Relaxed structures from a DFT study of O on C's site at the coherent twin boundary on (111) in SiC (F-43m)

They can include metastable forms and reference structures, such as a clean host or a free molecule. Learned potentials proposed many of the starting structures, and made any amorphous part.

A guest at one site (C167OSi168), relaxed in r2SCAN:
336
Lattice="9.2414 -5.3355 0 0 10.671 0 0 0 35.2273" pbc="T T T"
C 7.7 -2.67 1.879
C 3.079 -0.002 1.878
C 6.16 -0.002 1.879
C 9.24 -0.002 1.879
C 1.539 2.666 1.878
C 4.619 2.666 1.879
C 7.7 2.666 1.879
C 3.079 5.333 1.879
C 6.16 5.333 1.879
C 9.24 5.333 1.878
C 1.539 8.001 1.879
C 4.619 8.001 1.879
Si 9.24 -3.559 2.506
Si 4.619 -0.892 2.506
Si 7.699 -0.892 2.506
Si 3.079 1.776 2.506
Si 6.159 1.776 2.506
Si 9.24 1.776 2.506
Si 1.539 4.444 2.506
Si 4.619 4.444 2.506
Si 7.7 4.444 2.506
Si 3.079 7.112 2.506
Si 6.159 7.112 2.506
Si 1.539 9.779 2.506
C 9.238 -3.56 4.394
C 4.617 -0.893 4.394
C 7.698 -0.893 4.394
C 3.077 1.775 4.394
C 6.157 1.775 4.394
C 9.238 1.775 4.394
C 1.537 4.443 4.394
C 4.617 4.443 4.394
C 7.698 4.443 4.394
C 3.077 7.111 4.394
C 6.157 7.111 4.394
C 1.537 9.778 4.394
Si 6.157 -1.782 5.022
Si 9.238 -1.782 5.021
Si 1.536 0.886 5.021
Si 4.617 0.885 5.021
Si 7.697 0.886 5.021
Si 3.076 3.553 5.021
Si 6.157 3.553 5.021
Si 9.238 3.553 5.021
Si 1.536 6.221 5.022
Si 4.617 6.221 5.021
Si 7.697 6.221 5.021
Si 3.077 8.889 5.021
C 6.155 -1.783 6.909
C 9.236 -1.783 6.909
C 1.534 0.885 6.909
C 4.615 0.884 6.909
C 7.696 0.884 6.909
C 3.074 3.552 6.909
C 6.155 3.552 6.908
C 9.236 3.552 6.909
C 1.534 6.22 6.909
C 4.615 6.221 6.909
C 7.696 6.22 6.909
C 3.074 8.888 6.909
Si 7.695 -2.672 7.541
Si 3.074 -0.005 7.541
Si 6.155 -0.005 7.541
Si 9.236 -0.006 7.542
Si 1.534 2.663 7.541
Si 4.614 2.663 7.54
Si 7.695 2.663 7.541
Si 3.074 5.331 7.541
Si 6.155 5.331 7.541
Si 9.235 5.331 7.541
Si 1.534 7.999 7.541
Si 4.614 7.999 7.542
C 7.693 -2.674 9.435
C 3.072 -0.006 9.435
C 6.153 -0.006 9.434
C 9.234 -0.008 9.436
C 1.532 2.661 9.435
C 4.612 2.662 9.432
C 7.693 2.661 9.434
C 3.073 5.329 9.434
C 6.153 5.33 9.434
C 9.234 5.33 9.435
C 1.532 7.997 9.435
C 4.611 7.999 9.436
Si 6.152 -1.784 10.06
Si 9.233 -1.787 10.063
Si 1.533 0.883 10.06
Si 4.612 0.884 10.059
Si 7.694 0.882 10.06
Si 9.234 3.55 10.059
Si 3.072 3.55 10.059
Si 6.152 3.55 10.057
Si 1.532 6.218 10.06
Si 4.612 6.22 10.06
Si 7.692 6.219 10.059
Si 3.07 8.888 10.063
C 6.151 -1.785 11.946
C 4.61 0.883 11.945
C 7.693 0.881 11.947
C 3.071 3.549 11.945
C 6.148 3.548 11.944
C 9.231 3.549 11.948
C 1.531 6.218 11.946
C 4.61 6.22 11.947
C 7.69 6.217 11.948
C 9.233 -1.792 11.956
C 1.532 0.883 11.95
C 3.066 8.889 11.956
Si 9.233 -3.575 12.579
Si 4.613 -0.894 12.576
Si 7.691 -0.897 12.576
Si 3.073 1.773 12.576
Si 6.151 1.768 12.572
Si 9.232 1.769 12.574
Si 1.534 4.44 12.576
Si 4.608 4.441 12.572
Si 7.688 4.437 12.564
Si 3.069 7.107 12.576
Si 6.149 7.109 12.574
Si 1.522 9.781 12.579
C 9.232 -3.582 14.489
C 4.612 -0.894 14.46
C 7.695 -0.899 14.463
C 3.071 1.772 14.466
C 6.151 1.767 14.458
C 9.233 1.771 14.463
C 1.533 4.439 14.46
C 4.607 4.441 14.458
C 7.678 4.431 14.457
C 3.07 7.111 14.463
C 6.152 7.108 14.463
C 1.515 9.784 14.489
Si 9.203 5.312 15.021
Si 7.694 -2.672 15.089
Si 3.077 -0.009 15.09
Si 6.154 -0.008 15.091
Si 9.236 -0.013 15.092
Si 1.532 2.667 15.09
Si 4.618 2.665 15.089
Si 7.685 2.65 15.083
Si 3.071 5.331 15.091
Si 6.139 5.328 15.083
Si 1.534 7.997 15.089
Si 4.608 8.003 15.092
O 9.014 5.203 16.878
C 4.623 -2.668 16.976
C 7.717 -2.696 16.973
C 3.119 -0.023 16.96
C 6.174 -0.01 16.978
C 1.54 2.71 16.96
C 4.631 2.672 16.967
C 7.69 2.66 16.969
C 0.002 5.335 16.976
C 3.08 5.349 16.978
C 6.15 5.327 16.969
C 1.525 8.029 16.973
Si 3.084 -1.781 17.6
Si 6.163 -1.788 17.611
Si 4.628 0.902 17.619
Si 7.707 0.878 17.608
Si 9.216 3.482 17.611
Si 0.001 3.559 17.6
Si 3.097 3.555 17.619
Si 6.154 3.552 17.602
Si 1.535 6.229 17.611
Si 4.615 6.233 17.608
Si 7.625 6.238 17.611
Si 1.916 1.105 17.761
C 7.725 -4.457 19.463
C 3.086 -1.773 19.487
C 6.172 -1.779 19.49
C 1.548 0.892 19.542
C 4.643 0.886 19.501
C 7.711 0.893 19.49
C 0.009 3.557 19.487
C 3.09 3.575 19.501
C 6.167 3.559 19.49
C 1.547 6.232 19.49
C 4.63 6.229 19.49
C 0.004 8.916 19.463
Si 6.17 -3.554 20.106
Si 1.547 -0.885 20.124
Si 4.635 -0.886 20.123
Si 7.709 -0.885 20.12
Si 0.008 1.78 20.124
Si 3.108 1.793 20.116
Si 6.173 1.777 20.127
Si 7.706 4.448 20.12
Si 1.551 4.455 20.123
Si 4.627 4.456 20.127
Si 0.009 7.118 20.106
Si 3.089 7.116 20.12
C 6.177 -3.556 21.997
C 1.55 -0.887 22.005
C 4.63 -0.888 22.006
C 7.711 -0.885 22.004
C 0.008 1.784 22.005
C 3.099 1.787 22.013
C 6.173 1.785 22.01
C 1.547 4.451 22.006
C 4.633 4.451 22.01
C 7.712 4.451 22.001
C 0.01 7.125 21.997
C 3.091 7.117 22.004
Si 4.631 -2.665 22.63
Si 7.713 -2.662 22.633
Si 0.011 0.005 22.627
Si 3.092 0.005 22.632
Si 6.17 0.004 22.631
Si 1.552 2.673 22.632
Si 4.634 2.674 22.641
Si 7.711 2.673 22.633
Si 0.009 5.341 22.63
Si 3.09 5.339 22.631
Si 6.172 5.339 22.633
Si 1.553 8.008 22.633
C 4.631 -2.666 24.518
C 7.709 -2.664 24.519
C 0.009 0.004 24.517
C 3.089 0.003 24.52
C 6.17 0.004 24.519
C 1.549 2.671 24.52
C 4.632 2.673 24.525
C 7.712 2.673 24.519
C 0.008 5.342 24.518
C 3.089 5.339 24.519
C 6.172 5.34 24.519
C 1.549 8.006 24.519
Si 3.09 -1.775 25.15
Si 0.009 3.561 25.15
Si 7.711 -4.442 25.152
Si 6.17 -1.775 25.152
Si 1.549 0.893 25.151
Si 4.629 0.893 25.153
Si 7.71 0.894 25.152
Si 3.089 3.56 25.153
Si 6.171 3.561 25.153
Si 1.549 6.228 25.152
Si 4.63 6.227 25.152
Si 0.01 8.897 25.152
C 7.709 -4.443 27.045
C 3.088 -1.777 27.044
C 6.168 -1.776 27.045
C 1.547 0.892 27.045
C 4.628 0.892 27.046
C 7.708 0.892 27.045
C 0.007 3.56 27.044
C 3.087 3.56 27.046
C 6.169 3.56 27.046
C 1.547 6.227 27.045
C 4.628 6.227 27.045
C 0.008 8.895 27.045
Si 4.628 -2.666 27.67
Si 7.708 -2.665 27.67
Si 0.007 0.003 27.671
Si 3.087 0.002 27.67
Si 6.168 0.003 27.671
Si 1.547 2.67 27.67
Si 4.628 2.67 27.671
Si 7.709 2.671 27.671
Si 0.007 5.338 27.67
Si 3.087 5.338 27.671
Si 6.168 5.338 27.671
Si 1.548 8.006 27.67
C 4.626 -2.666 29.558
C 7.706 -2.666 29.558
C 0.005 0.002 29.559
C 3.085 0.001 29.558
C 6.166 0.001 29.559
C 1.545 2.669 29.558
C 4.626 2.669 29.558
C 7.707 2.669 29.559
C 0.005 5.337 29.558
C 3.086 5.337 29.559
C 6.166 5.337 29.559
C 1.545 8.005 29.558
Si 6.166 -3.556 30.186
Si 1.545 -0.888 30.186
Si 4.625 -0.888 30.186
Si 7.706 -0.888 30.186
Si 0.005 1.78 30.186
Si 3.085 1.78 30.186
Si 6.166 1.78 30.186
Si 1.545 4.448 30.186
Si 4.626 4.448 30.186
Si 7.706 4.448 30.186
Si 0.005 7.115 30.186
Si 3.085 7.115 30.186
C 6.164 -3.557 32.074
C 1.543 -0.889 32.074
C 4.624 -0.889 32.074
C 7.704 -0.889 32.074
C 0.003 1.779 32.074
C 3.083 1.779 32.074
C 6.164 1.779 32.074
C 1.543 4.447 32.074
C 4.624 4.447 32.074
C 7.704 4.447 32.075
C 0.003 7.114 32.074
C 3.083 7.114 32.074
Si 7.704 -4.446 32.702
Si 3.083 -1.778 32.702
Si 6.164 -1.778 32.702
Si 1.543 0.889 32.702
Si 4.623 0.889 32.702
Si 7.704 0.889 32.702
Si 0.003 3.557 32.702
Si 3.083 3.557 32.702
Si 6.164 3.557 32.702
Si 1.543 6.225 32.702
Si 4.623 6.225 32.702
Si 0.003 8.893 32.702
C 7.702 -4.447 34.59
C 3.081 -1.779 34.59
C 6.162 -1.779 34.59
C 1.541 0.888 34.59
C 4.622 0.888 34.59
C 7.702 0.888 34.59
C 0.001 3.556 34.59
C 3.081 3.556 34.59
C 6.162 3.556 34.59
C 1.541 6.224 34.59
C 4.622 6.224 34.59
C 0.001 8.892 34.59
Si 4.621 -2.669 35.218
Si 7.702 -2.669 35.218
Si 0.001 -0.001 35.217
Si 3.081 -0.001 35.217
Si 6.161 -0.001 35.217
Si 1.541 2.667 35.217
Si 4.621 2.667 35.218
Si 7.702 2.667 35.218
Si 0.001 5.334 35.218
Si 3.081 5.334 35.217
Si 6.161 5.334 35.218
Si 1.541 8.002 35.218

A guest at one site (C167OSi168), relaxed in r2SCAN:
336
Lattice="9.2414 -5.3355 0 0 10.671 0 0 0 35.2273" pbc="T T T"
C 4.624 -2.669 1.88
C 7.705 -2.669 1.88
C 0.004 -0.002 1.88
C 3.084 -0.002 1.88
C 6.165 -0.002 1.88
C 1.544 2.666 1.88
C 4.624 2.666 1.88
C 7.705 2.666 1.88
C 0.004 5.334 1.88
C 3.084 5.334 1.88
C 6.165 5.334 1.88
C 1.544 8.002 1.88
Si 6.165 -3.559 2.507
Si 1.544 -0.891 2.507
Si 4.625 -0.891 2.507
Si 7.705 -0.891 2.507
Si 0.004 1.777 2.507
Si 3.084 1.777 2.507
Si 6.165 1.777 2.507
Si 1.544 4.444 2.507
Si 4.625 4.444 2.507
Si 7.705 4.444 2.507
Si 0.004 7.112 2.507
Si 3.084 7.112 2.507
C 6.167 -3.56 4.396
C 1.546 -0.892 4.396
C 4.626 -0.892 4.396
C 7.707 -0.892 4.396
C 0.006 1.776 4.396
C 3.086 1.776 4.396
C 6.167 1.776 4.396
C 1.546 4.443 4.396
C 4.626 4.443 4.396
C 7.707 4.443 4.396
C 0.006 7.111 4.396
C 3.086 7.111 4.396
Si 7.707 -4.449 5.023
Si 3.086 -1.782 5.023
Si 6.167 -1.782 5.023
Si 1.546 0.886 5.023
Si 4.627 0.886 5.023
Si 7.707 0.886 5.023
Si 0.006 3.554 5.023
Si 3.087 3.554 5.023
Si 6.167 3.554 5.023
Si 1.546 6.222 5.023
Si 4.627 6.222 5.023
Si 0.006 8.89 5.023
C 7.709 -4.45 6.911
C 3.088 -1.783 6.91
C 6.169 -1.783 6.91
C 1.548 0.885 6.911
C 4.628 0.886 6.911
C 7.709 0.885 6.911
C 0.008 3.553 6.91
C 3.088 3.553 6.911
C 6.169 3.553 6.91
C 1.548 6.22 6.911
C 4.629 6.22 6.91
C 0.008 8.889 6.911
Si 4.629 -2.672 7.541
Si 7.71 -2.672 7.543
Si 0.008 -0.004 7.543
Si 3.088 -0.004 7.542
Si 6.169 -0.004 7.543
Si 1.548 2.664 7.543
Si 4.629 2.664 7.543
Si 7.709 2.664 7.543
Si 0.008 5.33 7.543
Si 3.088 5.331 7.543
Si 6.169 5.331 7.543
Si 1.548 7.999 7.542
C 4.631 -2.673 9.434
C 7.711 -2.674 9.436
C 0.01 -0.005 9.437
C 3.09 -0.005 9.436
C 6.171 -0.005 9.436
C 1.55 2.663 9.436
C 4.632 2.664 9.438
C 7.711 2.663 9.436
C 0.009 5.328 9.438
C 3.09 5.33 9.436
C 6.171 5.33 9.436
C 1.55 7.998 9.436
Si 7.711 -4.451 10.062
Si 3.092 -1.785 10.059
Si 6.171 -1.785 10.061
Si 1.551 0.885 10.061
Si 4.631 0.885 10.061
Si 7.711 0.884 10.062
Si 0.01 3.549 10.065
Si 3.091 3.552 10.062
Si 6.173 3.553 10.065
Si 1.549 6.219 10.061
Si 4.631 6.22 10.061
Si 0.01 8.886 10.061
C 3.095 -1.786 11.946
C 6.172 -1.786 11.947
C 1.553 0.883 11.95
C 4.633 0.885 11.948
C 7.712 0.883 11.948
C 3.092 3.551 11.948
C 1.55 6.217 11.948
C 4.633 6.219 11.947
C 0.012 8.885 11.95
C 7.711 -4.452 11.952
C 0.01 3.545 11.957
C 6.177 3.555 11.957
Si 6.17 -3.562 12.577
Si 1.555 -0.898 12.566
Si 4.636 -0.894 12.574
Si 7.709 -0.895 12.577
Si 0.011 1.762 12.581
Si 3.094 1.774 12.575
Si 6.174 1.772 12.578
Si 1.552 4.439 12.578
Si 4.63 4.443 12.577
Si 7.721 4.446 12.581
Si 0.011 7.105 12.575
Si 3.092 7.104 12.574
C 6.172 -3.563 14.467
C 1.564 -0.903 14.459
C 4.637 -0.894 14.459
C 7.71 -0.895 14.461
C 0.012 1.755 14.491
C 3.092 1.773 14.464
C 6.173 1.776 14.465
C 1.548 4.437 14.465
C 4.631 4.442 14.461
C 7.727 4.449 14.491
C 0.01 7.108 14.464
C 3.093 7.103 14.459
Si 0.039 -0.022 15.023
Si 4.624 -2.669 15.091
Si 7.71 -2.668 15.091
Si 3.104 -0.008 15.085
Si 6.172 -0.003 15.092
Si 1.551 2.664 15.091
Si 4.635 2.668 15.093
Si 7.709 2.662 15.091
Si 0.007 5.324 15.093
Si 3.089 5.328 15.092
Si 6.167 5.328 15.092
Si 1.56 7.987 15.085
O 0.227 -0.131 16.883
C 4.613 -2.664 16.97
C 7.703 -2.623 16.961
C 3.093 -0.006 16.971
C 6.161 0.014 16.979
C 1.526 2.639 16.974
C 4.621 2.668 16.977
C 7.717 2.694 16.974
C 0 5.335 16.977
C 3.069 5.328 16.979
C 6.125 5.313 16.963
C 1.554 7.996 16.971
Si 3.089 -1.783 17.602
Si 6.146 -1.778 17.62
Si 1.618 0.901 17.614
Si 4.627 0.898 17.61
Si 7.708 0.895 17.611
Si 3.08 3.549 17.611
Si 0 3.56 17.603
Si 6.159 3.556 17.603
Si 1.536 6.216 17.61
Si 4.613 6.237 17.62
Si 0.029 8.815 17.615
Si 7.337 -4.233 17.756
C 7.695 -4.443 19.54
C 3.076 -1.776 19.491
C 6.153 -1.76 19.502
C 9.234 -1.779 19.489
C 1.519 0.879 19.466
C 4.613 0.894 19.492
C 7.696 0.897 19.491
C 3.071 3.558 19.491
C 6.158 3.563 19.489
C 9.239 3.581 19.467
C 1.533 6.229 19.492
C 4.601 6.223 19.503
Si 9.236 -3.556 20.125
Si 6.135 -3.542 20.118
Si 1.537 -0.887 20.122
Si 4.616 -0.879 20.128
Si 7.692 -0.88 20.125
Si 3.074 1.782 20.108
Si 6.154 1.781 20.122
Si 9.235 1.783 20.107
Si 4.609 4.45 20.124
Si 1.534 4.451 20.122
Si 7.697 4.451 20.125
Si 3.07 7.114 20.128
C 9.236 -3.551 22.006
C 6.146 -3.548 22.014
C 1.532 -0.884 22.003
C 4.61 -0.884 22.011
C 7.696 -0.884 22.008
C 3.067 1.78 21.999
C 6.153 1.782 22.006
C 9.234 1.789 21.998
C 4.614 4.448 22.008
C 7.694 4.449 22.006
C 1.533 4.451 22.006
C 3.071 7.121 22.011
Si 9.233 -5.33 22.629
Si 4.609 -2.661 22.642
Si 7.692 -2.662 22.634
Si 3.072 0.003 22.635
Si 6.154 0.003 22.633
Si 9.235 0.006 22.632
Si 1.531 2.674 22.635
Si 4.613 2.671 22.632
Si 7.692 2.673 22.635
Si 3.074 5.341 22.633
Si 6.152 5.341 22.634
Si 1.533 8.009 22.635
C 9.235 -5.331 24.519
C 4.612 -2.662 24.526
C 7.695 -2.664 24.521
C 3.073 0.005 24.521
C 6.155 0.004 24.521
C 9.236 0.006 24.519
C 1.535 2.672 24.521
C 4.613 2.67 24.519
C 7.695 2.671 24.521
C 3.075 5.34 24.521
C 6.155 5.339 24.521
C 1.533 8.008 24.521
Si 7.695 -4.442 25.153
Si 3.073 -1.774 25.155
Si 6.155 -1.775 25.154
Si 9.235 -1.774 25.151
Si 1.533 0.894 25.153
Si 4.614 0.892 25.153
Si 7.695 0.893 25.153
Si 3.074 3.561 25.153
Si 6.154 3.56 25.151
Si 9.235 3.561 25.153
Si 1.534 6.23 25.153
Si 4.615 6.229 25.154
C 7.697 -4.443 27.046
C 3.075 -1.775 27.048
C 6.157 -1.775 27.047
C 9.237 -1.775 27.045
C 1.535 0.893 27.046
C 4.616 0.892 27.046
C 7.697 0.892 27.046
C 3.076 3.56 27.046
C 6.156 3.559 27.045
C 9.236 3.56 27.046
C 1.536 6.228 27.046
C 4.616 6.228 27.047
Si 9.237 -5.333 27.672
Si 4.616 -2.665 27.672
Si 7.697 -2.665 27.672
Si 3.076 0.003 27.673
Si 6.157 0.003 27.672
Si 9.237 0.003 27.672
Si 1.536 2.671 27.672
Si 4.617 2.67 27.672
Si 7.697 2.671 27.672
Si 3.076 5.338 27.672
Si 6.157 5.338 27.672
Si 1.536 8.006 27.673
C 9.239 -5.334 29.56
C 4.618 -2.666 29.56
C 7.699 -2.666 29.56
C 3.078 0.002 29.56
C 6.159 0.002 29.56
C 9.239 0.002 29.56
C 1.538 2.67 29.56
C 4.618 2.67 29.56
C 7.699 2.67 29.56
C 3.078 5.337 29.56
C 6.159 5.337 29.56
C 1.538 8.005 29.56
Si 6.159 -3.555 30.187
Si 9.239 -3.555 30.188
Si 1.538 -0.888 30.188
Si 4.619 -0.888 30.188
Si 7.699 -0.888 30.188
Si 3.078 1.78 30.188
Si 6.159 1.78 30.188
Si 9.239 1.78 30.188
Si 1.538 4.448 30.188
Si 4.619 4.448 30.188
Si 7.699 4.448 30.188
Si 3.078 7.116 30.188
C 6.161 -3.556 32.076
C 1.54 -0.889 32.076
C 4.62 -0.889 32.076
C 7.701 -0.889 32.076
C 0 1.779 32.076
C 3.08 1.779 32.076
C 6.16 1.779 32.076
C 1.54 4.447 32.076
C 4.62 4.447 32.076
C 7.701 4.447 32.076
C -0.001 7.115 32.076
C 3.08 7.115 32.076
Si 7.701 -4.446 32.703
Si 3.08 -1.778 32.703
Si 6.161 -1.778 32.703
Si 1.54 0.89 32.703
Si 4.621 0.89 32.703
Si 7.701 0.89 32.703
Si 0 3.557 32.703
Si 3.08 3.558 32.703
Si 6.161 3.557 32.703
Si 1.54 6.225 32.703
Si 4.621 6.225 32.703
Si 0 8.893 32.703
C 7.703 -4.447 34.592
C 3.082 -1.779 34.592
C 6.163 -1.779 34.592
C 1.542 0.889 34.592
C 4.622 0.889 34.592
C 7.703 0.889 34.592
C 0.002 3.557 34.592
C 3.082 3.557 34.592
C 6.163 3.556 34.592
C 1.542 6.224 34.592
C 4.622 6.224 34.592
C 0.002 8.892 34.592
Si 4.623 -2.668 35.219
Si 7.703 -2.668 35.219
Si 0.002 -0.001 35.219
Si 3.082 -0.001 35.219
Si 6.163 -0.001 35.219
Si 1.542 2.667 35.219
Si 4.623 2.667 35.219
Si 7.703 2.667 35.219
Si 0.002 5.335 35.219
Si 3.082 5.335 35.219
Si 6.163 5.335 35.219
Si 1.542 8.003 35.219
